Relaxed structures from a DFT study of Ti at the Σ11 (332)[1-10] symmetric tilt grain boundary in bcc Mo

They can include metastable forms and reference structures, such as a clean host or a free molecule. Learned potentials proposed many of the starting structures, and made any amorphous part.

A bicrystal and its third vector (Mo151Ti), relaxed in r2SCAN:
152
Lattice="8.9117 5.225 0.0063 -8.9117 5.225 0.006 0.0005 0.0305 25.9858" pbc="T T T"
Mo 0.001 1.094 0.651
Mo -4.455 6.319 0.652
Mo 0.001 6.319 0.652
Mo 4.457 6.319 0.651
Mo -6.683 4.905 0.968
Mo -2.227 4.906 0.97
Mo 2.229 4.905 0.974
Mo 6.685 4.905 0.968
Mo -4.454 3.447 1.858
Mo 0 3.447 1.864
Mo 4.456 3.445 1.857
Mo 0.001 8.67 1.863
Mo -2.227 2.019 2.448
Mo 2.229 2.019 2.457
Mo -2.227 7.244 2.456
Mo 2.229 7.244 2.457
Mo 0.001 0.574 3.153
Mo -4.455 5.799 3.154
Mo 0.001 5.799 3.154
Mo 4.457 5.799 3.153
Mo -6.683 4.388 3.78
Mo -2.227 4.388 3.783
Mo 2.228 4.388 3.786
Mo 6.685 4.388 3.781
Mo -4.454 2.958 4.489
Mo -0.001 2.957 4.495
Mo 4.458 2.959 4.491
Mo -0.001 8.184 4.497
Mo -2.227 1.533 5.14
Mo 2.229 1.536 5.147
Mo -2.227 6.761 5.149
Mo 2.229 6.761 5.147
Mo 0.002 0.105 5.82
Mo -4.456 5.333 5.821
Mo 0.002 5.333 5.821
Mo 4.455 5.33 5.82
Mo -2.227 3.91 6.491
Mo 2.229 3.905 6.493
Mo -2.227 9.132 6.499
Mo 2.229 9.13 6.493
Mo -0.004 2.483 7.17
Mo -4.454 7.706 7.172
Mo 0 7.706 7.172
Mo 4.461 7.708 7.17
Mo -2.227 6.278 7.846
Mo 2.228 6.276 7.849
Mo 6.685 6.277 7.846
Mo -6.683 6.276 7.855
Mo -4.458 4.856 8.487
Mo 0.004 4.856 8.494
Mo 4.459 4.854 8.483
Mo -0.001 10.079 8.489
Mo -2.227 3.432 9.202
Mo 2.226 3.417 9.196
Mo 2.232 8.642 9.196
Mo -2.227 8.652 9.205
Mo -0.006 2.017 9.838
Mo -4.436 7.24 9.846
Mo -0.018 7.24 9.846
Mo 4.464 7.242 9.838
Mo -6.7 5.787 10.535
Mo 2.246 5.787 10.529
Mo 6.685 5.772 10.549
Mo -2.227 5.773 10.563
Mo -4.458 4.356 11.094
Mo 0.003 4.356 11.1
Mo 4.443 4.361 11.093
Mo 0.015 9.586 11.099
Mo 2.217 2.928 12.03
Mo 2.241 8.153 12.029
Mo -2.227 2.91 12.061
Mo -0.007 1.521 12.339
Mo -4.531 6.722 12.332
Mo 0.078 6.722 12.332
Mo 4.465 6.746 12.339
Ti -2.227 8.135 12.267
Mo -4.451 4.186 13.63
Mo -0.001 4.186 13.636
Mo 4.454 4.197 13.616
Mo 0.006 9.422 13.622
Mo -6.694 5.598 13.999
Mo -2.226 5.6 13.992
Mo 2.242 5.598 13.993
Mo 6.686 5.619 14.007
Mo -4.434 7.072 14.836
Mo -0.017 7.072 14.836
Mo 0.005 1.848 14.853
Mo 4.456 7.073 14.853
Mo -2.226 3.272 15.441
Mo 2.234 3.261 15.445
Mo 2.227 8.486 15.445
Mo -2.226 8.497 15.466
Mo -4.456 4.71 16.139
Mo 0.005 4.71 16.145
Mo 4.457 4.708 16.142
Mo 0.003 9.933 16.148
Mo -6.679 6.12 16.785
Mo -2.226 6.121 16.786
Mo 2.227 6.12 16.779
Mo 6.686 6.124 16.785
Mo 0.003 2.328 17.486
Mo -4.455 7.551 17.484
Mo 0.004 7.551 17.484
Mo 4.458 7.553 17.486
Mo -2.226 3.752 18.135
Mo 2.23 3.75 18.14
Mo -2.226 8.975 18.138
Mo 2.23 8.975 18.14
Mo -4.454 5.178 18.809
Mo 0.003 5.178 18.815
Mo 4.458 5.178 18.809
Mo 0.003 10.403 18.815
Mo -2.226 1.38 19.482
Mo 2.23 1.379 19.489
Mo -2.226 6.604 19.489
Mo 2.231 6.604 19.489
Mo -4.453 2.803 20.157
Mo 0.002 2.803 20.163
Mo 4.458 2.804 20.155
Mo 0.002 8.029 20.161
Mo -6.681 4.233 20.834
Mo -2.226 4.234 20.834
Mo 2.23 4.233 20.84
Mo 6.686 4.234 20.834
Mo 0.002 0.43 21.489
Mo -4.454 5.654 21.488
Mo 0.002 5.654 21.488
Mo 4.459 5.655 21.489
Mo -2.226 1.864 22.192
Mo 2.231 1.863 22.197
Mo -2.226 7.088 22.198
Mo 2.23 7.088 22.197
Mo -4.453 3.272 22.826
Mo 0.002 3.272 22.832
Mo 4.458 3.271 22.827
Mo 0.002 8.496 22.833
Mo -6.682 4.717 23.525
Mo -2.226 4.717 23.526
Mo 2.231 4.717 23.531
Mo 6.686 4.715 23.527
Mo 0.004 0.925 24.11
Mo -4.454 6.15 24.111
Mo 0.003 6.15 24.111
Mo 4.457 6.15 24.11
Mo -2.226 2.378 25.023
Mo 2.23 2.38 25.03
Mo -2.226 7.606 25.029
Mo 2.231 7.605 25.03
Mo -4.453 3.786 25.324
Mo 0.002 3.786 25.33
Mo 4.458 3.786 25.324
Mo 0.002 9.011 25.33
